Relaxed structures: Pmmn RuB2(100) on Pnnm InS(010)

1 cell of RuB2(100) on 1 of InS(010), with [001] along [001]; the film is strained by −2.1% and −3.4% in the plane and +2.7% along its normal. The learned potential PET-MAD placed the film on the substrate, for up to three pairs of terminations. DFT then relaxed up to 6 Å on each side of the interface, with the rest of the substrate held and the rest of the film rigid, and the same atoms of each slab alone.

The interface (16 B, 10 In, 8 Ru and 10 S atoms), relaxed in r2SCAN+rVV10:
44
Lattice="3.9544 0 0 0 4.4877 0 0 0 50.4" pbc="T T F"
S 1.962 1.84 6.603
In 3.935 0.785 7.587
In 0.001 3.924 10.014
S 1.977 2.329 10.35
S 0 0.085 12.446
In 1.977 1.684 12.807
In 1.977 2.804 15.357
S 0 4.403 15.718
S 1.977 2.159 17.796
In 0 0.56 18.157
In 0 3.928 20.707
S 1.977 2.328 21.068
S 0 0.085 23.146
In 1.977 1.684 23.507
In 1.977 2.804 26.057
S 0 4.403 26.418
S 1.985 2.173 28.5
In 3.949 0.55 28.843
In 0.232 4.301 31.534
S 2.009 2.425 31.867
B 2.8 2.17 33.577
B 2.83 0.4 33.774
Ru 0.853 1.211 33.768
B 1.753 2.575 35.132
Ru 3.664 3.491 35.083
B 1.734 4.374 35.122
B 2.812 0.335 36.594
Ru 0.876 1.234 36.626
B 2.811 2.147 36.583
B 1.754 2.574 38.06
Ru 3.679 3.482 38.058
B 1.752 4.385 38.064
B 2.81 0.336 39.529
Ru 0.885 1.239 39.52
B 2.81 2.142 39.53
B 1.756 2.579 40.996
Ru 3.684 3.484 40.955
B 1.755 4.386 40.998
B 2.82 0.35 42.475
Ru 0.897 1.241 42.511
B 2.821 2.13 42.477
B 1.733 2.638 43.842
Ru 3.66 3.485 43.756
B 1.732 4.335 43.846

The slab of Pnnm InS(010) alone (10 In and 10 S atoms), relaxed in r2SCAN+rVV10:
20
Lattice="3.9544 0 0 0 4.4877 0 0 0 40.32" pbc="T T F"
S 1.962 1.84 7.316
In 3.935 0.785 8.3
In 0.001 3.924 10.727
S 1.977 2.329 11.063
S 0 0.085 13.16
In 1.977 1.684 13.52
In 1.977 2.804 16.07
S 0 4.403 16.431
S 1.977 2.159 18.509
In 0 0.56 18.87
In 0 3.928 21.42
S 1.977 2.328 21.781
S 0 0.085 23.859
In 1.977 1.684 24.22
In 1.977 2.804 26.77
S 0 4.403 27.131
S 1.976 2.159 29.223
In 3.954 0.559 29.565
In 3.942 3.662 31.963
S 1.966 2.681 33.001

The strained slab of Pmmn RuB2(100) alone (16 B and 8 Ru atoms), relaxed in r2SCAN+rVV10:
24
Lattice="3.9544 0 0 0 4.4877 0 0 0 24" pbc="T T F"
B 2.833 0.386 6.927
B 2.833 2.092 6.927
Ru 0.905 1.239 7.09
B 1.779 2.595 8.325
Ru 3.721 3.482 8.25
B 1.779 4.37 8.325
B 2.848 0.331 9.788
Ru 0.917 1.238 9.847
B 2.848 2.146 9.788
B 1.797 2.578 11.265
Ru 3.724 3.482 11.264
B 1.797 4.386 11.265
B 2.851 0.335 12.734
Ru 0.927 1.238 12.725
B 2.852 2.141 12.735
B 1.797 2.579 14.201
Ru 3.725 3.484 14.159
B 1.796 4.386 14.202
B 2.861 0.35 15.68
Ru 0.938 1.24 15.715
B 2.862 2.129 15.682
B 1.774 2.637 17.047
Ru 3.701 3.485 16.96
B 1.773 4.334 17.05
